Relaxed structures: LuPb2SbO6

One point defect at a time was put into LuPb2SbO6: Lu-on-Pb antisite; O interstitial; H interstitial. The perfect cell has 30 atoms. Its lattice was held, and the atoms relaxed.

LuPb2SbO6 (C2/m), relaxed in r2SCAN:
{"group": "C2/m", "cell": {"a": 10.0, "b": 5.817, "c": 5.886, "beta": 125.15}, "sites": [["Lu", "2a", 0, 0, 0], ["O", "4i", 0.2362, 0.5, 0.805], ["O", "8j", 0.0431, 0.2591, 0.3082], ["Pb", "4i", 0.2467, 0, 0.7286], ["Sb", "2d", 0, 0.5, 0.5]]}

LuPb2SbO6 (C2/m), relaxed in PBEsol:
{"group": "C2/m", "cell": {"a": 9.977, "b": 5.803, "c": 5.874, "beta": 125.16}, "sites": [["Lu", "2a", 0, 0, 0], ["O", "4i", 0.2372, 0.5, 0.8094], ["O", "8j", 0.0446, 0.2582, 0.3085], ["Pb", "4i", 0.247, 0, 0.7293], ["Sb", "2d", 0, 0.5, 0.5]]}

A neutral Lu-on-Pb antisite in LuPb2SbO6 (C2/m), 30-atom cell, relaxed in r2SCAN:
30
Lattice="-3.3843 0 4.8162 6.6156 0 4.8072 5 8.7261 -0.0045" pbc="T T T"
Pb 1.654 2.836 1.302
O 4.474 4.591 1.358
O 4.389 7.409 1.718
Sb 3.33 5.841 2.41
O 2.319 4.307 3.196
O 1.851 1.311 3.37
O 2.159 7.109 3.431
O 6.851 7.415 3.365
Lu 0.046 0 3.46
Pb 5.031 2.972 3.492
O -0.385 2.954 3.915
O 4.615 5.772 3.91
O 4.594 0 4.015
Lu -3.356 0 4.795
Lu 1.627 2.936 4.811
Lu 6.627 5.791 4.806
O -1.204 0 5.298
O 3.644 2.755 5.721
O 8.644 5.971 5.717
Pb 3.329 0 6.04
Pb 3.27 5.89 6.114
O 6.09 4.135 6.17
O 0.977 1.585 6.397
O 5.977 7.141 6.392
O 6.004 1.317 6.529
Sb -0.082 0 7.202
Sb 4.945 2.885 7.222
O 3.935 4.419 8.008
O 3.775 1.617 8.243
Pb 6.646 5.754 8.304

A neutral Lu-on-Pb antisite in LuPb2SbO6 (C2/m), 30-atom cell, relaxed in PBEsol:
30
Lattice="-3.3773 0 4.8055 6.6001 0 4.7952 4.9887 8.7042 -0.0051" pbc="T T T"
Pb 1.652 2.799 1.289
O 4.391 7.4 1.724
Sb 3.323 5.824 2.399
O 2.316 4.277 3.176
O 1.833 1.307 3.364
O 2.148 7.092 3.43
O 6.822 7.398 3.359
Lu 0.042 0 3.462
Pb 5.012 2.991 3.492
O -0.382 2.967 3.918
O 4.606 5.737 3.913
O 4.581 0 4.023
Lu -3.361 0 4.79
Lu 1.63 2.926 4.8
Lu 6.618 5.778 4.795
O -1.211 0 5.294
O 3.642 2.733 5.683
O 8.631 5.971 5.678
Pb 3.303 0 6.044
O 6.091 4.117 6.133
O 1.102 4.587 6.138
Pb 3.263 5.905 6.089
O 0.976 1.587 6.378
O 5.965 7.117 6.373
O 6.002 1.304 6.524
Sb -0.085 0 7.196
Sb 4.934 2.88 7.2
O 3.927 4.427 7.976
O 3.759 1.612 8.23
Pb 6.624 5.713 8.293

A neutral O interstitial in LuPb2SbO6 (C2/m), 30-atom cell, spin-polarized, relaxed in r2SCAN (doubtful: the cell's symmetry or starting geometry may have kept it from a lower structure):
{"group": "C2/m", "cell": {"a": 10.0, "b": 17.452, "c": 5.886, "beta": 125.15}, "sites": [["Lu", "2a", 0, 0, 0], ["Lu", "4g", 0, 0.3375, 0], ["O", "2b", 0, 0.5, 0], ["O", "4i", 0.2351, 0.5, 0.8179], ["O", "8j", 0.0324, 0.0901, 0.2887], ["O", "8j", 0.041, 0.2488, 0.3052], ["O", "8j", 0.0532, 0.4151, 0.3387], ["O", "8j", 0.2369, 0.1656, 0.7985], ["Pb", "4i", 0.218, 0, 0.7253], ["Pb", "8j", 0.2471, 0.1679, 0.2639], ["Sb", "2d", 0, 0.5, 0.5], ["Sb", "4h", 0, 0.1692, 0.5]]}

A neutral O interstitial in LuPb2SbO6 (C2/m), 30-atom cell, spin-polarized, relaxed in PBEsol (doubtful: the cell's symmetry or starting geometry may have kept it from a lower structure):
{"group": "C2/m", "cell": {"a": 9.977, "b": 17.408, "c": 5.874, "beta": 125.16}, "sites": [["Lu", "2a", 0, 0, 0], ["Lu", "4g", 0, 0.3386, 0], ["O", "2b", 0, 0.5, 0], ["O", "4i", 0.2361, 0.5, 0.822], ["O", "8j", 0.0341, 0.0901, 0.2888], ["O", "8j", 0.0427, 0.2493, 0.3053], ["O", "8j", 0.057, 0.4144, 0.3434], ["O", "8j", 0.2379, 0.1658, 0.8042], ["Pb", "4i", 0.219, 0, 0.7242], ["Pb", "8j", 0.2459, 0.1683, 0.2611], ["Sb", "2d", 0, 0.5, 0.5], ["Sb", "4h", 0, 0.1693, 0.5]]}

A neutral H interstitial in LuPb2SbO6 (C2/m), 30-atom cell, spin-polarized, relaxed in r2SCAN (doubtful: the cell's symmetry or starting geometry may have kept it from a lower structure):
{"group": "C2/m", "cell": {"a": 10.0, "b": 17.452, "c": 5.886, "beta": 125.15}, "sites": [["H", "2b", 0, 0.5, 0], ["Lu", "2a", 0, 0, 0], ["Lu", "4g", 0, 0.3339, 0], ["O", "4i", 0.2359, 0.5, 0.8122], ["O", "8j", 0.0399, 0.0865, 0.3041], ["O", "8j", 0.0421, 0.2474, 0.308], ["O", "8j", 0.0469, 0.4171, 0.3221], ["O", "8j", 0.2364, 0.1648, 0.8025], ["Pb", "4i", 0.2354, 0, 0.7283], ["Pb", "8j", 0.2456, 0.3339, 0.7276], ["Sb", "2d", 0, 0.5, 0.5], ["Sb", "4h", 0, 0.1672, 0.5]]}

A neutral H interstitial in LuPb2SbO6 (C2/m), 30-atom cell, spin-polarized, relaxed in PBEsol (doubtful: the cell's symmetry or starting geometry may have kept it from a lower structure):
{"group": "C2/m", "cell": {"a": 9.977, "b": 17.408, "c": 5.874, "beta": 125.16}, "sites": [["H", "2b", 0, 0.5, 0], ["Lu", "2a", 0, 0, 0], ["Lu", "4g", 0, 0.3341, 0], ["O", "4i", 0.2369, 0.5, 0.8157], ["O", "8j", 0.0418, 0.0865, 0.3042], ["O", "8j", 0.0437, 0.2477, 0.3083], ["O", "8j", 0.0486, 0.4168, 0.3226], ["O", "8j", 0.2374, 0.1648, 0.8073], ["Pb", "4i", 0.237, 0, 0.7298], ["Pb", "8j", 0.2467, 0.3338, 0.7293], ["Sb", "2d", 0, 0.5, 0.5], ["Sb", "4h", 0, 0.1672, 0.5]]}
